Relaxed surfaces of Dy2RuSi2 (C2/m)

Miller indices refer to the conventional cell with roughly a = 10.4 Å, b = 4.2 Å, c = 9.9 Å, beta = 118.5°. A slab's termination, or an adsorbate's site, needn't be the most stable one. Unless it was free, the lattice is the bulk crystal's, which may come from another functional.

A (20-1) slab (8 Dy, 4 Ru and 8 Si atoms, net moment 1.5 μB), relaxed in r2SCAN:
20
Lattice="4.2072 0 0 2.1036 8.7883 0 0 0 24.1597" pbc="T T F"
Dy 2.104 1.135 7.825
Dy 2.104 4.954 8.073
Si 2.104 7.773 8.07
Si 4.207 2.92 8.768
Ru 4.207 7.293 9.032
Ru 4.207 0.66 9.802
Si 4.207 5.052 10.114
Si 2.104 0.08 10.847
Dy 2.104 3.004 10.872
Dy 2.104 6.75 11.204
Dy 4.207 0.999 12.956
Dy 4.207 4.744 13.287
Si 4.207 7.668 13.312
Si 2.104 2.696 14.045
Ru 2.104 7.089 14.357
Ru 2.104 0.455 15.128
Si 2.104 4.829 15.392
Dy 4.207 2.795 16.087
Si 2.104 8.764 16.09
Dy 4.207 6.614 16.335
